Relaxed point defects in ThSrCu2S4 (P2/m)

Each is one defect in a periodic cell, named by the atoms that it adds and removes. Nearby atoms may have rearranged, and its site needn't be the most stable one. Unless it was free, the lattice is the bulk crystal's, which may come from another functional.

One S vacancy (Cu16S31Sr8Th8), relaxed in r2SCAN:
63
Lattice="-12.4732 0 0.0254 -5.9768 8.1472 -7.4345 -11.9537 0 -14.8691" pbc="T T T"
Cu -26.931 7.832 -20.687
Sr -24.425 6.023 -18.582
Sr -18.049 6.137 -18.562
S -22.771 4.078 -17.055
S -22.824 8.138 -17.113
S -16.512 4.071 -17.042
Cu -22.085 6.124 -16.068
Cu -22.072 2.037 -16.008
Cu -15.853 2.024 -15.997
S -13.526 2.038 -15.985
S -19.759 2.083 -16.029
S -19.747 6.118 -15.992
Cu -15.837 6.106 -16.017
S -13.518 6.108 -15.998
Th -11.964 0.015 -14.856
Th -24.43 4.07 -14.851
Th -18.192 4.073 -14.857
Th -18.165 8.146 -14.856
S -22.871 6.132 -13.774
S -22.859 2.032 -13.714
S -16.691 1.979 -13.725
Cu -14.347 2.039 -13.698
Cu -20.544 6.104 -13.715
S -16.631 6.098 -13.725
Cu -14.308 6.12 -13.693
Cu -20.502 2.006 -13.635
S -13.64 0.011 -12.659
S -19.881 4.076 -12.671
S -13.632 4.077 -12.684
S -19.848 8.098 -12.666
Sr -12.037 6.113 -11.183
Sr -18.369 2.083 -11.119
Sr -12.093 2.055 -11.13
Sr -18.32 6.103 -11.112
S -10.498 0.016 -9.621
S -16.764 4.087 -9.585
S -10.546 4.089 -9.588
S -16.775 8.139 -9.587
S -13.715 6.101 -8.705
Cu -16.104 2.015 -8.611
S -13.782 1.992 -8.559
Cu -9.837 2.068 -8.579
S -7.491 2.143 -8.53
Cu -9.871 6.122 -8.546
S -7.534 6.096 -8.517
Cu -16.014 6.161 -8.517
Th -5.998 0.022 -7.461
Th -12.318 8.142 -7.484
Th -12.291 4.077 -7.418
Th -18.352 4.137 -7.349
S -16.877 2.015 -6.301
S -10.649 2.056 -6.318
Cu -8.32 2.078 -6.271
S -10.752 6.161 -6.276
Cu -14.549 1.972 -6.247
Cu -8.376 6.126 -6.245
S -16.722 6.254 -6.235
S -7.647 0.019 -5.257
S -13.829 3.914 -5.183
S -7.625 4.107 -5.229
Sr -12.296 1.985 -3.708
Sr -6.098 2.044 -3.721
S -4.589 0.008 -2.159
